Relaxed structures: In0.5Al0.5As/In0.5Al0.5As0.25P0.75 on In0.5Al0.5As(001)

Each layer is strained to the substrate's lattice, and an alloy is one quasirandom cell.

Bulk In0.5Al0.5As0.25P0.75, strained in its (001) plane (8 Al, 4 As, 8 In and 12 P atoms), relaxed in r2SCAN+rVV10:
32
Lattice="8.3099 0 0 0 8.3099 0 0 0 11.0776" pbc="T T T"
Al 8.277 4.191 0.734
In 8.267 8.268 0.75
Al 4.183 4.19 0.815
Al 4.188 8.272 0.835
P 2.059 4.275 1.98
P 6.25 4.162 2.089
P 2.165 8.193 2.094
P 6.138 8.3 2.202
In 2.073 2.112 3.388
Al 6.249 2.1 3.382
Al 2.102 6.199 3.405
Al 6.214 6.206 3.407
P 8.306 6.24 4.597
P 8.196 2.067 4.716
P 4.166 6.129 4.711
As 4.279 2.175 4.837
In 8.231 4.194 6.114
Al 4.233 4.237 6.172
In 4.19 8.229 6.213
In 8.271 8.269 6.152
As 2.164 4.164 7.485
P 6.141 4.281 7.607
P 2.054 8.305 7.601
P 6.256 8.2 7.719
In 6.235 2.116 9.027
Al 6.254 6.207 9.027
In 2.068 2.076 9.055
In 2.06 6.235 9.067
P 8.193 6.12 10.408
P 8.301 2.181 10.521
As 4.275 6.237 10.507
As 4.159 2.07 10.629

A superlattice of the two layers (26 Al, 29 As, 22 In and 19 P atoms), relaxed in r2SCAN:
96
Lattice="8.3099 0 0 0 8.3099 0 0 0 34.198" pbc="T T T"
Al 4.176 4.234 0.63
Al 8.27 4.192 0.575
Al 4.18 8.229 0.616
In 8.267 8.275 0.621
As 2.058 4.168 1.904
As 6.236 4.277 2.017
As 2.181 8.302 2.022
As 6.11 8.196 2.136
In 2.116 2.119 3.547
In 6.193 2.118 3.548
In 2.101 6.195 3.568
Al 6.205 6.198 3.565
As 8.199 6.23 4.987
As 0 2.074 5.079
As 4.265 6.116 5.085
As 4.155 2.184 5.198
Al 4.186 4.186 6.615
In 8.271 4.183 6.621
In 4.188 8.273 6.614
In 8.269 8.276 6.62
As 2.184 4.267 8.044
As 6.116 4.155 8.157
As 2.075 8.203 8.157
As 6.228 0.002 8.27
In 2.114 2.112 9.57
Al 6.198 2.109 9.576
Al 2.111 6.2 9.562
Al 6.201 6.202 9.568
As 0 6.113 10.88
As 8.202 2.19 10.99
As 4.158 6.235 10.994
As 4.268 2.071 11.103
Al 4.185 4.182 12.405
Al 8.276 4.186 12.418
Al 4.19 8.278 12.435
In 8.276 8.274 12.4
As 2.088 4.153 13.71
As 2.172 0.003 13.824
As 6.216 4.263 13.829
As 6.138 8.205 13.941
In 2.121 2.116 15.368
In 6.201 2.112 15.374
In 2.125 6.196 15.359
Al 6.2 6.199 15.363
As 8.213 6.126 16.771
As 0.01 2.174 16.91
As 4.27 6.215 16.902
As 4.157 2.083 17.024
Al 4.188 4.185 18.322
Al 8.288 4.198 18.294
Al 4.187 8.27 18.318
In 8.289 8.258 18.303
P 2.078 4.276 19.529
P 6.245 4.164 19.63
P 2.193 8.189 19.637
P 6.128 8.297 19.722
In 2.089 2.108 20.946
Al 6.246 2.094 20.926
Al 2.116 6.199 20.961
Al 6.21 6.21 20.957
P -0.001 6.242 22.152
P 8.199 2.064 22.266
P 4.173 6.129 22.285
As 4.289 2.174 22.407
In 8.233 4.192 23.683
In 8.272 8.269 23.722
Al 4.238 4.238 23.75
In 4.191 8.23 23.795
As 2.166 4.165 25.07
P 6.144 4.281 25.194
P 2.052 8.305 25.189
P 6.26 8.2 25.306
In 6.232 2.115 26.628
Al 6.255 6.208 26.624
In 2.069 2.078 26.654
In 2.062 6.236 26.667
P 8.191 6.118 28.015
P 8.299 2.189 28.128
As 4.276 6.246 28.122
As 4.158 2.064 28.244
Al 8.272 4.193 29.437
In 8.262 8.271 29.433
Al 4.179 4.191 29.505
Al 4.19 8.273 29.557
P 2.064 4.278 30.685
P 6.234 4.165 30.797
P 2.143 8.195 30.801
P 6.16 8.304 30.927
In 2.06 2.115 32.106
Al 6.25 2.114 32.115
Al 2.088 6.201 32.121
Al 6.215 6.199 32.139
P 8.306 6.14 33.366
P 4.152 6.212 33.447
P 8.196 2.172 33.478
As 4.263 2.091 33.57
